Relaxed crystal structures

TaMoB3 (Cmcm), relaxed in r2SCAN:
{"group": "Cmcm", "cell": {"a": 3.236, "b": 19.195, "c": 3.094}, "sites": [["Ta", "4c", 0, 0.0709, 0.25], ["Mo", "4c", 0, 0.7991, 0.25], ["B", "4c", 0, 0.3823, 0.25], ["B", "4c", 0, 0.4768, 0.25], ["B", "4c", 0, 0.6694, 0.25]]}

TiMoB3 (Cmcm), relaxed in r2SCAN:
{"group": "Cmcm", "cell": {"a": 3.182, "b": 18.969, "c": 3.053}, "sites": [["Ti", "4c", 0, 0.07, 0.25], ["Mo", "4c", 0, 0.7962, 0.25], ["B", "4c", 0, 0.3849, 0.25], ["B", "4c", 0, 0.4773, 0.25], ["B", "4c", 0, 0.6642, 0.25]]}

TiVB3 (Cmcm), relaxed in PBEsol:
{"group": "Cmcm", "cell": {"a": 3.103, "b": 18.439, "c": 2.992}, "sites": [["Ti", "4c", 0, 0.0714, 0.25], ["V", "4c", 0, 0.7941, 0.25], ["B", "4c", 0, 0.3812, 0.25], ["B", "4c", 0, 0.4761, 0.25], ["B", "4c", 0, 0.6697, 0.25]]}

TiTaB3 (Cmcm), relaxed in PBEsol:
{"group": "Cmcm", "cell": {"a": 3.234, "b": 19.135, "c": 3.068}, "sites": [["Ti", "4c", 0, 0.068, 0.25], ["Ta", "4c", 0, 0.7973, 0.25], ["B", "4c", 0, 0.3867, 0.25], ["B", "4c", 0, 0.4774, 0.25], ["B", "4c", 0, 0.6626, 0.25]]}

ScTaB3 (Cmcm), no spin, relaxed in r2SCAN:
{"group": "Cmcm", "cell": {"a": 3.412, "b": 19.591, "c": 3.115}, "sites": [["Sc", "4c", 0, 0.07, 0.25], ["Ta", "4c", 0, 0.7963, 0.25], ["B", "4c", 0, 0.384, 0.25], ["B", "4c", 0, 0.4773, 0.25], ["B", "4c", 0, 0.666, 0.25]]}

TiVB3 (Cmcm), relaxed in r2SCAN:
{"group": "Cmcm", "cell": {"a": 3.119, "b": 18.778, "c": 3.009}, "sites": [["V", "4c", 0, 0.067, 0.25], ["Ti", "4c", 0, 0.7967, 0.25], ["B", "4c", 0, 0.3854, 0.25], ["B", "4c", 0, 0.477, 0.25], ["B", "4c", 0, 0.6621, 0.25]]}

TiVB3 (I41/amd), no spin, relaxed in r2SCAN:
{"group": "I4_1/amd", "origin": 2, "cell": {"a": 3.057, "c": 37.102}, "sites": [["Ti", "8e", 0, 0.25, 0.4643], ["V", "8e", 0, 0.25, 0.6031], ["B", "8e", 0, 0.25, 0.0847], ["B", "8e", 0, 0.25, 0.9406], ["B", "8e", 0, 0.25, 0.9881]]}
